Relaxed point defects in MgSiN2 (Pna21)

Each is one defect in a periodic cell, named by the atoms that it adds and removes. Nearby atoms may have rearranged, and its site needn't be the most stable one. Unless it was free, the lattice is the bulk crystal's, which may come from another functional.

N in place of one Si atom (Mg16N33Si15, charge -1), loosely relaxed in r2SCAN:
64
Lattice="-5.2717 -6.4536 4.9853 5.2717 -6.4536 4.9853 -5.2717 6.4536 4.9853" pbc="T T T"
N 0.547 -2.275 2.014
N -2.114 -1.037 2.044
Si -0.431 -0.909 2.46
N -2.847 -2.627 4.22
N -0.285 -0.586 4.173
N -2.829 -5.546 4.572
N 2.058 -5.432 4.554
N -0.467 -4.149 4.597
N -3.214 1 4.553
Mg -4.781 -2.437 4.923
Mg -2.202 -0.787 4.942
Mg -4.829 3.969 4.929
Si 0.379 -5.63 4.995
Si -2.189 -4.064 4.986
Si 2.927 -3.954 4.992
Mg 0.398 -2.355 5.014
Si -4.904 0.805 4.993
Si -2.253 2.409 4.989
N -5.062 -5.951 5.082
N -5.111 -5.993 6.505
N 0.232 -5.864 6.72
N -2.349 -3.796 6.719
N 2.772 -3.845 6.744
N -5.018 0.619 6.723
N -2.371 2.605 6.724
N 0.568 -8.705 7.022
N -4.662 -2.214 7.024
N -7.313 -1.025 7.021
N -2.063 -7.5 7.06
Mg -3.096 -5.673 7.139
Mg -5.739 -4.038 7.138
N -2.044 -0.96 7.098
N 0.552 -2.161 7.153
Mg 2.161 -5.675 7.434
Mg -0.436 -4.028 7.415
Si -3.041 -8.887 7.495
Si 2.245 -8.916 7.479
Si -0.375 -7.293 7.49
Si -2.989 -2.408 7.5
Si -5.625 -0.819 7.48
Si -0.365 -0.73 7.544
Mg -3.099 0.819 7.453
Mg -5.739 2.41 7.472
N -3.05 -9.013 9.221
N -0.235 -7.073 9.213
N -8.161 -2.612 9.24
N -2.877 -2.619 9.223
N -5.449 -0.637 9.204
N -3.231 -5.452 9.439
N -5.861 -4.243 9.441
N -0.305 -0.61 9.378
N -0.581 -4.252 9.513
N -0.731 -10.396 9.564
Mg -2.192 -7.25 9.868
Si -4.901 -5.624 9.936
Mg -4.82 -2.485 9.888
Mg -7.367 -0.854 9.936
Mg -2.28 -0.783 9.945
Si -2.274 -4.07 9.954
N -5.002 -5.806 11.707
N -2.39 -3.88 11.69
Si -3.008 -8.854 12.505
Mg -3.067 -5.676 12.537
Mg -5.731 -4.021 12.547

N in place of one Si atom (Mg16N33Si15, charge -3), loosely relaxed in r2SCAN:
64
Lattice="-5.2717 -6.4536 4.9853 5.2717 -6.4536 4.9853 -5.2717 6.4536 4.9853" pbc="T T T"
N -0.491 -0.172 0.468
N 0.556 -2.314 2.038
N -2.19 -1.013 2.188
Si -0.423 -0.879 2.386
N -0.268 -0.606 4.169
N -2.866 -2.633 4.254
N 2.038 -5.402 4.505
N -0.461 -4.129 4.596
N -3.218 1.007 4.575
N -2.851 -5.491 4.656
Mg -4.782 -2.391 4.909
Mg -2.167 -0.788 4.889
Si 0.376 -5.607 4.984
Si -2.179 -4.041 5.015
Si 2.971 -3.95 4.963
Mg 0.427 -2.349 4.955
Si -4.909 0.826 4.996
Si -2.222 2.407 4.981
Mg -4.797 3.99 4.962
N -5.045 -5.956 6.609
N 0.247 -5.85 6.717
N 2.781 -3.85 6.715
N -2.311 -3.757 6.75
N -5.025 0.63 6.725
N -2.347 2.61 6.722
Mg -5.703 -4.061 6.912
N 0.552 -8.709 7.037
N -2.052 -7.498 7.025
Mg -3.102 -5.662 7.007
N -4.646 -2.186 7.027
N 0.587 -2.175 7.038
N -7.316 -1.01 7.037
N -2.027 -0.938 7.077
Mg -0.409 -3.992 7.414
Mg -3.084 0.818 7.422
Si -3.031 -8.88 7.489
Si 2.227 -8.906 7.517
Si -0.381 -7.283 7.475
Mg 2.179 -5.649 7.462
Si -2.964 -2.37 7.51
Si -5.629 -0.81 7.488
Si -0.315 -0.745 7.538
Mg -5.76 2.413 7.482
N -3.01 -8.992 9.207
N -0.249 -7.039 9.203
N -8.141 -2.646 9.212
N -2.869 -2.572 9.248
N 0.118 -0.681 9.191
N -5.472 -0.62 9.212
N -3.217 -5.425 9.415
N -5.851 -4.24 9.43
N -0.579 -4.226 9.528
N -0.678 -10.373 9.6
Mg -2.21 -7.218 9.876
Si -4.897 -5.631 9.898
Mg -4.838 -2.483 9.885
Mg -7.452 -0.836 9.892
Si -2.284 -4.05 9.963
Mg -2.278 -0.729 10.016
N -5.002 -5.801 11.653
N -2.413 -3.877 11.711
Si -3.009 -8.867 12.478
Mg -5.719 -4.05 12.587
Mg -3.166 -5.682 12.653

N in place of one Si atom (Mg16N33Si15, charge -5), relaxed in r2SCAN:
64
Lattice="-5.2717 -6.4536 4.9853 5.2717 -6.4536 4.9853 -5.2717 6.4536 4.9853" pbc="T T T"
N 0.512 -2.226 2.048
N -2.058 -0.981 2.077
Si -0.361 -0.753 2.57
N -2.645 -2.625 4.2
N -0.31 -0.614 4.333
N 2.082 -5.465 4.516
N -0.434 -4.256 4.511
N -3.195 0.993 4.529
Mg -4.647 -2.331 4.754
N -2.695 -5.658 4.896
Si 2.764 -3.895 4.936
Mg 0.242 -2.415 4.947
Mg -2.181 -0.771 4.924
Si 0.398 -5.7 4.958
Si -2.131 -4.119 5.002
Si -4.882 0.817 4.991
Si -2.243 2.392 5.033
Mg -4.813 4.001 4.98
Mg -5.585 -4.085 6.482
N 0.277 -5.886 6.693
N 2.828 -3.908 6.67
N -2.244 -3.797 6.727
N -4.99 0.57 6.708
N -2.505 2.581 6.743
N -4.627 -2.246 6.917
N -5.038 -5.82 6.99
Mg -3.099 -5.707 7.021
N 0.603 -2.319 6.962
N -7.243 -1.164 7.009
N -2.096 -1.024 6.964
N 0.658 -8.658 7.052
N -2.005 -7.586 7.051
Mg 2.255 -5.679 7.411
Mg -0.387 -4.07 7.448
Si -5.613 -0.897 7.433
Si -0.399 -0.945 7.441
Mg -3.061 0.748 7.439
Mg -5.766 2.368 7.424
Si -3.088 -8.883 7.519
Si 2.353 -8.896 7.47
Si -0.349 -7.306 7.485
Si -2.982 -2.445 7.453
N -0.312 -0.893 9.104
N -3.224 -8.959 9.231
N -0.228 -7.018 9.189
N -8.162 -2.682 9.197
N -2.869 -2.635 9.179
N -5.388 -0.717 9.168
N -1.026 -9.914 9.281
N 0.253 -10.66 9.464
N -3.187 -5.479 9.516
N -0.541 -4.248 9.529
N -5.822 -4.215 9.799
Mg -2.203 -7.281 9.943
Mg -4.731 -2.514 9.918
Mg -7.29 -0.97 9.893
Si -4.86 -5.664 10.045
Si -2.262 -4.082 9.966
Mg -2.062 -0.777 9.953
N -2.322 -3.784 11.639
N -5.034 -5.925 11.781
Si -2.981 -8.923 12.439
Mg -5.689 -4.001 12.387
Mg -4.307 -5.848 13.869

N in place of one Si atom (Mg16N33Si15, charge -7), loosely relaxed in r2SCAN:
64
Lattice="-5.2717 -6.4536 4.9853 5.2717 -6.4536 4.9853 -5.2717 6.4536 4.9853" pbc="T T T"
N -2.075 -0.954 2.039
N 0.504 -2.106 2.058
Si -0.463 -0.82 2.745
N -2.775 -2.662 4.138
N 2.083 -2.588 4.262
N -0.483 -0.842 4.493
N 2.069 -5.46 4.558
N -3.197 1.03 4.576
N -0.447 -4.269 4.816
Mg -4.68 -2.626 4.802
Si -2.385 -4.29 4.948
Si 2.88 -3.957 4.935
Si 0.395 -5.736 5.018
Si -4.886 0.799 4.992
Si -2.293 2.499 5.042
Mg -4.888 3.917 5.004
Mg 0.309 -2.492 5.088
Mg -2.346 -0.867 5.069
N -3.848 -4.892 5.609
Mg -5.516 -4.271 6.501
N 2.855 -3.897 6.699
N -5.041 0.617 6.7
N 0.352 -5.962 6.758
N -2.105 -3.681 6.815
N -7.231 -1.161 6.839
N -2.551 2.667 6.759
N -4.621 -2.236 6.913
N 0.594 -8.715 7.031
N 0.648 -2.224 7.043
N -2.108 -0.911 7.114
N -2.065 -7.441 7.331
Mg -0.284 -4.063 7.316
Si 2.305 -8.869 7.432
Mg -3.156 -5.514 7.375
Si -3.124 -8.816 7.545
Si -0.345 -7.323 7.524
Mg 2.283 -5.657 7.476
Si -2.965 -2.407 7.475
Si -5.62 -0.873 7.455
Si -0.352 -0.83 7.506
Mg -3.156 0.834 7.487
N -5.159 -5.695 7.823
Mg -6.073 2.105 7.762
N -7.587 0.992 8.635
N -5.29 -0.69 9.13
N -0.102 -7.128 9.242
N -8.222 -2.6 9.203
N -2.933 -2.613 9.199
N -0.256 -0.832 9.196
N -0.841 -10.358 9.371
N -0.557 -4.301 9.428
N -3.162 -5.501 9.632
Mg -8.975 -0.054 9.552
Mg -2.113 -7.377 9.718
Si -5.03 -5.683 9.706
N -5.897 -4.159 9.849
Si -2.24 -4.026 9.877
Mg -4.853 -2.462 9.903
Mg -2.113 -0.76 9.865
N -2.294 -3.703 11.535
N -5.038 -5.891 11.658
Mg -3.035 -5.719 11.862
Mg -5.769 -4.088 12.335
Si -2.952 -8.893 12.455

N in place of one Si atom (Mg16N33Si15, charge -2, atomic moments summing to 0.7 μB), loosely relaxed in r2SCAN:
64
Lattice="-5.2717 -6.4536 4.9853 5.2717 -6.4536 4.9853 -5.2717 6.4536 4.9853" pbc="T T T"
N 0.548 -2.287 2.042
N -2.105 -1.056 2.075
Si -0.421 -0.906 2.517
N -2.844 -2.61 4.229
N -0.269 -0.609 4.226
N 2.048 -5.402 4.511
N -2.88 -5.497 4.643
N -0.463 -4.14 4.59
N -3.204 0.994 4.555
Mg -4.765 -2.397 4.917
Si 0.388 -5.613 4.982
Si -2.181 -4.041 4.989
Si 2.972 -3.95 4.964
Mg 0.433 -2.373 5.014
Mg -2.179 -0.79 4.958
Si -4.9 0.812 4.986
Si -2.226 2.4 4.984
Mg -4.774 3.958 4.951
N 4.741 -6.174 5.279
N -5.131 -6.02 6.562
N 0.257 -5.854 6.711
N 2.79 -3.852 6.718
N -2.33 -3.772 6.728
N -5.015 0.617 6.714
N -2.36 2.608 6.719
Mg -3.129 -5.685 6.883
N 0.574 -8.695 7.019
N -2.053 -7.499 7.016
Mg -5.712 -4.059 7.041
N -4.654 -2.205 7.032
N -7.318 -1.015 7.039
N 0.565 -2.18 7.124
N -2.04 -0.95 7.1
Mg 2.197 -5.681 7.426
Mg -0.434 -4.028 7.428
Mg -3.092 0.823 7.433
Si -3.028 -8.878 7.49
Si 2.248 -8.913 7.487
Si -0.376 -7.282 7.47
Si -2.977 -2.396 7.512
Si -5.625 -0.815 7.481
Mg -5.741 2.406 7.471
Si -0.345 -0.748 7.565
N -3.017 -8.994 9.212
N -0.241 -7.053 9.196
N -8.13 -2.639 9.22
N -2.869 -2.601 9.239
N -5.459 -0.62 9.202
N -0.059 -0.67 9.304
N -5.843 -4.249 9.45
N -3.225 -5.444 9.459
N -0.574 -4.24 9.53
N -0.675 -10.356 9.57
Mg -2.196 -7.223 9.868
Mg -4.823 -2.475 9.883
Mg -7.408 -0.836 9.874
Mg -2.233 -0.745 9.938
Si -4.886 -5.625 9.951
Si -2.277 -4.067 9.966
N -5.008 -5.806 11.713
N -2.397 -3.89 11.71
Si -3.002 -8.872 12.489
Mg -3.122 -5.67 12.615
Mg -5.716 -4.018 12.559

N in place of one Si atom (Mg16N33Si15, charge -4, atomic moments summing to 0.7 μB), loosely relaxed in r2SCAN:
64
Lattice="-5.2717 -6.4536 4.9853 5.2717 -6.4536 4.9853 -5.2717 6.4536 4.9853" pbc="T T T"
N 0.579 -2.267 2.03
N -2.042 -1.028 2.038
Si -0.341 -0.808 2.482
N -2.781 -2.618 4.197
N -0.224 -0.679 4.207
N -0.444 -4.205 4.522
N -3.178 0.963 4.478
N 2.046 -5.521 4.586
N -2.879 -5.505 4.835
Mg -4.786 -5.668 4.852
Mg 0.482 -2.44 4.886
Mg -2.084 -0.778 4.923
Si -2.249 2.389 4.924
Mg -4.804 3.976 4.941
Si 0.371 -5.669 4.988
Si -2.138 -4.056 4.998
Si 2.982 -4.039 4.969
Mg -4.583 -2.242 5.032
Si -4.858 0.79 4.966
N -2.404 2.589 6.634
N 0.223 -5.877 6.712
N 2.747 -3.951 6.723
N -2.219 -3.746 6.729
N -4.938 0.578 6.695
N -5.046 -5.832 6.852
N 0.629 -2.246 6.926
N 0.628 -8.686 6.979
N -2.018 -7.548 6.996
N -7.188 -1.201 6.961
N -2.039 -0.975 6.987
Mg -3.047 -5.648 7.112
N -4.582 -2.213 7.105
Mg -5.734 -4.011 7.251
Si 2.322 -8.919 7.442
Mg 2.187 -5.75 7.365
Mg -0.341 -4.015 7.417
Si -0.3 -0.837 7.428
Mg -5.767 2.347 7.415
Si -3.001 -8.909 7.451
Si -0.366 -7.318 7.458
Si -2.901 -2.393 7.498
Si -5.602 -0.84 7.465
Mg -2.984 0.803 7.482
N -0.917 -10.923 8.889
N -0.276 -0.858 9.109
N -2.913 -9.072 9.177
N -0.223 -7.081 9.187
N -8.162 -2.656 9.16
N -2.829 -2.625 9.209
N -5.495 -0.635 9.189
N -3.16 -5.461 9.394
N -0.523 -4.271 9.508
N -5.811 -4.227 9.509
Mg -4.753 -2.435 9.798
Mg -7.438 -0.833 9.788
Mg -2.185 -7.245 9.942
Si -4.828 -5.699 9.899
Mg -2.087 -0.818 9.911
N -0.501 -10.204 10.044
Si -2.238 -4.081 9.957
N -5.027 -5.918 11.567
N -2.326 -3.816 11.635
Mg -5.595 -4.08 12.023
Si -2.99 -8.908 12.408

N in place of one Si atom (Mg16N33Si15, charge -6, atomic moments summing to 0.7 μB), loosely relaxed in r2SCAN:
64
Lattice="-5.2717 -6.4536 4.9853 5.2717 -6.4536 4.9853 -5.2717 6.4536 4.9853" pbc="T T T"
N -2.073 -0.954 2.032
N 0.497 -2.136 2.055
Si -0.454 -0.822 2.726
N -2.792 -2.645 4.15
N 2.069 -5.454 4.548
N -0.474 -0.832 4.471
N -3.217 1.035 4.572
N -0.447 -4.242 4.802
Mg -4.712 -2.557 4.776
Si -2.339 -4.238 4.94
Si 2.896 -3.961 4.938
Si 0.395 -5.724 5.006
Si -4.908 0.805 4.98
Si -2.295 2.498 5.043
Mg -4.925 3.899 4.994
Mg 0.343 -2.468 5.081
Mg -2.325 -0.848 5.075
N -3.795 -4.91 5.584
Mg -5.526 -4.253 6.5
N 0.332 -5.946 6.742
N 2.85 -3.892 6.704
N -5.059 0.619 6.693
N -2.189 -3.74 6.793
N -2.535 2.655 6.764
N -4.628 -2.234 6.9
N -7.251 -1.149 6.864
N 0.582 -8.709 7.034
N 0.632 -2.233 7.053
N -2.091 -0.937 7.132
N -2.088 -7.44 7.241
Mg -0.323 -4.061 7.303
Si 2.295 -8.858 7.432
Mg -3.131 -5.57 7.431
Si -5.627 -0.873 7.447
Si -3.124 -8.828 7.532
Si -0.365 -7.313 7.495
Mg 2.265 -5.659 7.467
Si -2.984 -2.409 7.478
Si -0.327 -0.812 7.535
Mg -3.156 0.821 7.475
Mg -6.055 2.141 7.739
N -5.118 -5.702 7.777
N -7.637 1.002 8.693
N -5.317 -0.675 9.123
N -3.151 -9.035 9.238
N -0.152 -7.108 9.216
N -8.228 -2.573 9.229
N -2.932 -2.613 9.196
N -0.182 -0.79 9.225
N -0.807 -10.383 9.406
N -0.584 -4.297 9.418
N -3.168 -5.506 9.637
Si -5.032 -5.675 9.701
Mg -8.736 -0.302 9.697
Mg -2.132 -7.362 9.758
N -5.905 -4.155 9.804
Si -2.259 -4.03 9.89
Mg -4.862 -2.453 9.902
Mg -2.073 -0.742 9.857
N -5.052 -5.887 11.639
N -2.317 -3.713 11.551
Mg -3.065 -5.714 11.903
Mg -5.764 -4.096 12.359
Si -2.964 -8.897 12.464

Mg in place of one N atom (Mg17N31Si16, charge +1), loosely relaxed in r2SCAN:
64
Lattice="-5.2717 -6.4536 4.9853 5.2717 -6.4536 4.9853 -5.2717 6.4536 4.9853" pbc="T T T"
N 0.58 -2.205 2.037
N -2.046 -1.004 2.125
Si -0.335 -0.791 2.488
N -0.137 -0.614 4.199
N -2.942 -2.566 4.365
N -0.578 -4.237 4.515
N -3.199 0.973 4.54
N 2.034 -5.462 4.584
N -3.26 -5.398 4.594
Mg -2.002 -0.733 4.821
Mg 0.463 -2.461 4.943
Mg -4.849 4.023 4.949
Si 0.343 -5.652 5.003
Si -4.938 -5.649 4.995
Si 2.976 -4.039 4.997
Si -4.891 0.83 5.001
Si -2.29 2.425 4.976
Si -2.237 -4.058 5.069
Mg -4.102 -1.364 6.115
N 0.334 -5.873 6.735
N -5.065 -5.786 6.722
N 2.9 -3.78 6.717
N -4.975 0.501 6.73
N -2.463 2.601 6.704
N -2.137 -4.014 6.795
N -2.051 -7.456 7.048
N 0.508 -2.269 7.039
N -2.132 -1.082 7.017
N 0.567 -8.725 7.138
Mg 2.269 -5.63 7.404
Mg -5.621 -3.78 7.38
Mg -5.666 2.391 7.42
Si -3.016 -8.861 7.485
Si -0.375 -7.234 7.478
Mg -3.106 -5.677 7.459
Mg -0.309 -4.091 7.505
Si -5.944 -0.854 7.542
Si -0.421 -0.856 7.478
Mg -3.061 0.797 7.517
Si 2.31 -8.869 7.55
Si -2.902 -2.708 7.618
N -2.873 -9.058 9.21
Mg 0.257 -9.088 9.214
N -8.208 -2.623 9.213
N -0.26 -0.633 9.207
N -0.227 -7.094 9.253
N -5.607 -0.619 9.257
N -0.666 -10.783 9.425
N -2.788 -2.618 9.357
N -3.187 -5.427 9.577
N -5.84 -4.196 9.56
N -0.554 -4.242 9.613
Mg -4.791 -2.406 9.925
Mg -7.544 -0.784 9.929
Mg -2.207 -7.245 9.998
Si -4.874 -5.628 9.967
Mg -2.168 -0.778 9.964
Si -2.234 -4.06 10.09
N -5.105 -5.88 11.673
N -2.361 -3.86 11.816
N -2.352 -7.307 12.114
Mg -5.826 -4.106 12.212
Si -3.085 -8.843 12.479
Mg -3.237 -5.577 12.494

Mg in place of one N atom (Mg17N31Si16, charge +3), loosely relaxed in r2SCAN:
64
Lattice="-5.2717 -6.4536 4.9853 5.2717 -6.4536 4.9853 -5.2717 6.4536 4.9853" pbc="T T T"
N 0.619 -2.235 2.043
N -2.011 -0.895 2.034
Si -0.279 -0.856 2.444
Mg -1.326 1.145 3.183
N -2.83 -2.533 4.196
N -0.27 -0.498 4.183
N -3.126 1.078 4.432
N -3.179 -5.406 4.54
N -0.579 -4.158 4.479
N 2.067 -5.408 4.651
Si 0.32 -5.568 4.929
Si -2.258 -3.976 4.949
Mg 0.449 -2.373 4.923
Si -4.841 0.885 4.93
Mg -4.78 4.066 4.911
Si -4.849 -5.613 4.989
Si 3.035 -3.989 5.035
Mg -2.196 -0.771 4.996
Si -2.251 2.517 5.073
N 0.041 -5.756 6.633
N -5.016 -5.766 6.747
N -2.458 -3.767 6.689
N -4.925 0.633 6.666
N 3.033 -3.87 6.808
Mg -5.357 -3.605 6.836
N -2.36 2.611 6.783
N -2.093 -7.455 7.041
N 0.635 -2.214 7.048
N -7.253 -1.033 7.003
N 0.598 -8.596 7.087
Mg 1.919 -5.686 7.097
N -2.012 -0.935 7.064
Si -0.439 -7.192 7.445
Mg -3.054 -5.628 7.436
Mg -0.495 -3.935 7.433
Mg -5.691 2.457 7.367
Si -2.981 -8.865 7.526
Si 2.335 -8.797 7.455
Si -2.925 -2.333 7.511
Si -0.291 -0.786 7.504
Si -5.6 -0.736 7.455
Mg -3.055 0.827 7.504
N -0.25 -6.952 9.155
N -2.882 -2.564 9.212
N -5.482 -0.581 9.165
N -0.219 -0.566 9.228
N -2.87 -9.034 9.26
N -8.115 -2.543 9.256
Mg 0.474 -8.786 9.391
N -3.15 -5.414 9.534
N -0.534 -4.156 9.53
N -0.509 -10.592 9.599
N -5.799 -4.17 9.615
Mg -2.145 -7.206 9.912
Mg -4.8 -2.381 9.943
Mg -2.139 -0.757 9.889
Mg -7.426 -0.735 9.931
Si -4.8 -5.598 10.027
Si -2.226 -3.997 9.972
N -4.93 -5.834 11.728
N -2.356 -3.779 11.689
Mg -3.003 -5.627 12.413
Mg -5.673 -4.027 12.35
Si -2.943 -8.87 12.512

Mg in place of one N atom (Mg17N31Si16, charge +5), loosely relaxed in r2SCAN:
64
Lattice="-5.2717 -6.4536 4.9853 5.2717 -6.4536 4.9853 -5.2717 6.4536 4.9853" pbc="T T T"
N 0.602 -2.261 2.01
N -2.031 -0.992 2.207
Si -0.266 -0.852 2.467
N -0.015 -0.645 4.171
N -2.992 -2.529 4.367
N -3.24 -5.422 4.549
Mg -1.913 -0.698 4.508
N 2.007 -5.484 4.645
N -0.624 -4.228 4.588
N -3.243 0.937 4.564
Si -4.959 0.885 4.933
Mg -4.813 4.011 4.929
Si -4.923 -5.683 4.964
Si 2.983 -4.069 5.01
Si -2.316 -4.029 5.021
Mg 0.5 -2.471 4.96
Si -2.3 2.393 5.01
Si 0.333 -5.627 5.057
Mg -3.852 -1.084 5.788
N -5.001 -5.874 6.68
N 2.911 -3.832 6.738
N -4.959 0.513 6.725
N -2.433 2.574 6.719
N 0.224 -5.868 6.767
N -2.434 -3.862 6.788
N -7.421 -0.985 7.028
N -2.128 -1.011 6.994
N 0.545 -8.721 7.135
N -2.075 -7.468 7.103
N 0.538 -2.272 7.05
Mg 2.147 -5.654 7.393
Mg -0.386 -4.08 7.418
Si -3.008 -8.903 7.502
Si 2.272 -8.857 7.548
Si -0.411 -7.261 7.509
Mg -3.113 -5.698 7.494
Mg -5.837 -4.266 7.512
Si -0.339 -0.831 7.484
Mg -5.684 2.494 7.466
Mg -3.032 0.849 7.595
Si -2.546 -2.494 7.712
Si -5.993 -0.438 7.659
N -2.864 -9.106 9.221
Mg 0.201 -9.113 9.205
N -8.166 -2.637 9.224
N -0.28 -0.666 9.201
N -0.231 -7.108 9.297
N -2.906 -2.567 9.33
N -5.606 -0.622 9.264
N -0.666 -10.825 9.443
N -3.172 -5.407 9.584
N -5.851 -4.264 9.57
N -0.607 -4.195 9.551
Mg -2.243 -7.264 9.895
Si -4.835 -5.662 9.978
Mg -4.886 -2.435 10
Mg -7.577 -0.812 10.025
Si -2.269 -4.043 10.082
Mg -2.157 -0.745 10.064
N -5.036 -5.899 11.677
N -2.361 -3.827 11.801
Mg -5.804 -4.146 12.234
Mg -3.196 -5.598 12.441
Si -3.044 -8.904 12.504

Mg in place of one N atom (Mg17N31Si16, charge -1), relaxed in r2SCAN:
64
Lattice="-5.2717 -6.4536 4.9853 5.2717 -6.4536 4.9853 -5.2717 6.4536 4.9853" pbc="T T T"
N 0.579 -2.185 2.037
N -2.037 -0.976 2.057
Si -0.344 -0.757 2.46
N -0.152 -0.581 4.174
N -2.843 -2.526 4.274
N -0.569 -4.173 4.534
N -3.172 0.978 4.537
N 2.002 -5.443 4.571
N -3.263 -5.341 4.58
Mg 0.469 -2.419 4.93
Mg -2.01 -0.728 4.866
Si -4.947 -5.609 4.957
Si 0.324 -5.588 5.04
Si 2.983 -4.03 4.955
Si -4.865 0.801 4.997
Si -2.276 2.43 4.97
Mg -4.847 4.015 4.962
Si -2.246 -3.99 5.064
Mg -4.197 -1.452 6.144
N -5.062 -5.756 6.689
N 2.909 -3.78 6.684
N -4.965 0.451 6.733
N -2.481 2.618 6.693
N 0.346 -5.824 6.759
N -2.137 -3.969 6.802
N -2.051 -7.437 7.028
N 0.533 -2.267 7.03
N -2.101 -1.063 7.029
N 0.589 -8.706 7.1
Mg -5.532 -3.571 7.193
Mg -3.103 -5.646 7.449
Mg 2.289 -5.611 7.401
Mg -5.652 2.376 7.434
Si -3.011 -8.836 7.475
Si 2.33 -8.848 7.514
Si -0.354 -7.222 7.456
Mg -0.313 -4.069 7.528
Si -0.389 -0.85 7.476
Mg -3.048 0.792 7.509
Si -2.932 -2.674 7.66
Si -5.908 -0.939 7.668
N -0.75 -10.886 9.229
N -2.88 -9.034 9.197
N -0.22 -7.045 9.18
N -8.212 -2.63 9.208
N -0.202 -0.646 9.203
Mg 0.264 -9.158 9.306
N -2.691 -2.601 9.392
N -5.681 -0.515 9.365
N -3.156 -5.43 9.571
N -5.827 -4.194 9.612
N -0.516 -4.248 9.639
Mg -4.782 -2.359 9.765
Mg -7.595 -0.755 9.929
Mg -2.139 -0.735 9.93
Mg -2.1 -7.281 10.047
Si -4.852 -5.618 9.956
Si -2.198 -4.062 10.097
N -5.06 -5.888 11.66
N -2.335 -3.863 11.812
N -2.324 -7.305 12.147
Mg -5.802 -4.075 12.117
Si -3.053 -8.845 12.471
Mg -3.206 -5.572 12.491

Mg in place of one N atom (Mg17N31Si16, charge -3), loosely relaxed in r2SCAN:
64
Lattice="-5.2717 -6.4536 4.9853 5.2717 -6.4536 4.9853 -5.2717 6.4536 4.9853" pbc="T T T"
N 0.565 -2.232 2.006
N -2.062 -0.982 2.117
Si -0.333 -0.811 2.442
N -0.031 -0.599 4.142
N -2.88 -2.501 4.305
N -3.25 1.018 4.433
N -0.583 -4.18 4.513
N 2.004 -5.452 4.595
N -3.265 -5.349 4.592
Mg -1.939 -0.579 4.635
Si -4.963 -5.627 4.932
Mg -4.86 4.04 4.906
Si 0.295 -5.621 5.01
Si 2.968 -4.032 4.974
Mg 0.447 -2.431 4.969
Si -4.902 0.798 4.978
Si -2.318 2.391 5.007
Si -2.257 -3.971 5.088
Mg -3.652 -1.23 6.238
N -5.114 -5.856 6.631
N 0.254 -5.812 6.737
N 2.846 -3.82 6.694
N -1.844 -0.54 6.688
N -4.898 0.479 6.693
N -2.461 2.646 6.722
N -2.193 -3.899 6.785
N -2.102 -7.426 7.018
N 0.559 -2.216 7.039
N 0.561 -8.694 7.077
N -7.471 -0.922 7.163
Mg 2.176 -5.631 7.326
Mg -3.175 -5.58 7.434
Mg -5.707 -3.888 7.424
Si -0.333 -0.717 7.387
Mg -5.621 2.348 7.401
Si 2.275 -8.863 7.537
Si -3.028 -8.829 7.477
Si -0.403 -7.232 7.451
Mg -0.399 -3.999 7.52
Mg -3.019 0.868 7.537
Si -5.71 -1.241 7.594
Si -3.497 -2.966 7.716
N -2.9 -9.043 9.206
N -0.287 -7.034 9.158
N -8.206 -2.638 9.232
N -0.254 -0.623 9.152
N -0.721 -10.808 9.304
N -5.645 -0.556 9.315
N -2.831 -2.651 9.406
N -3.098 -5.451 9.571
N -0.534 -4.22 9.625
Mg 0.235 -9.044 9.653
N -5.912 -4.345 9.702
Mg -4.883 -2.431 9.819
Mg -7.546 -0.762 9.897
Mg -2.207 -0.815 9.853
Si -4.776 -5.637 10.007
Mg -2.129 -7.264 10.065
Si -2.212 -4.048 10.098
N -4.756 -5.81 11.718
N -2.295 -3.837 11.831
Mg -5.754 -4.102 12.191
Si -3.028 -8.841 12.487
Mg -2.982 -5.599 12.537

Mg in place of one N atom (Mg17N31Si16, charge +2, atomic moments summing to 0.5 μB), loosely relaxed in r2SCAN:
64
Lattice="-5.2717 -6.4536 4.9853 5.2717 -6.4536 4.9853 -5.2717 6.4536 4.9853" pbc="T T T"
N -2.01 -0.898 2.039
N 0.609 -2.224 2.051
Si -0.282 -0.84 2.454
Mg -1.321 1.18 3.169
N -2.836 -2.535 4.22
N -0.267 -0.493 4.192
N -0.563 -4.173 4.443
N -3.117 1.064 4.424
N -3.18 -5.388 4.569
N 2.079 -5.41 4.643
Si 0.323 -5.598 4.887
Mg 0.446 -2.385 4.923
Si -4.834 0.869 4.924
Mg -4.789 4.07 4.92
Si -4.851 -5.593 5
Si -2.227 -3.979 4.971
Si 3.041 -3.98 5.029
Mg -2.184 -0.774 5.021
Si -2.261 2.511 5.074
N 0.059 -5.785 6.594
N -4.94 0.6 6.641
N -2.335 -3.81 6.702
N -5.021 -5.743 6.757
N 3.014 -3.846 6.8
N -2.391 2.596 6.786
Mg -5.343 -3.497 6.877
N -2.091 -7.47 7
N 0.604 -2.226 7.049
N 0.603 -8.608 7.076
Mg 1.931 -5.694 7.058
N -2.001 -0.954 7.084
N -7.415 -0.926 7.07
Mg -5.677 2.431 7.348
Si -0.437 -7.207 7.419
Mg -3.037 -5.625 7.422
Mg -0.452 -3.969 7.45
Si -5.675 -0.816 7.357
Si -2.987 -8.861 7.517
Si 2.33 -8.802 7.473
Si -2.905 -2.394 7.534
Si -0.299 -0.784 7.506
Mg -3.082 0.781 7.498
N -0.272 -6.935 9.118
N -5.47 -0.605 9.102
N -0.193 -0.557 9.233
N -2.866 -9.019 9.255
N -8.136 -2.56 9.254
N -2.799 -2.567 9.261
Mg 0.457 -8.751 9.484
N -3.152 -5.401 9.534
N -0.51 -4.165 9.549
N -0.515 -10.593 9.583
N -5.803 -4.159 9.622
Mg -4.757 -2.378 9.902
Mg -2.114 -0.755 9.882
Mg -7.42 -0.74 9.867
Mg -2.152 -7.192 9.956
Si -4.802 -5.587 10.033
Si -2.201 -4.002 9.998
N -4.957 -5.816 11.73
N -2.347 -3.785 11.717
Mg -5.697 -4.011 12.356
Si -2.98 -8.842 12.51
Mg -3.054 -5.583 12.454
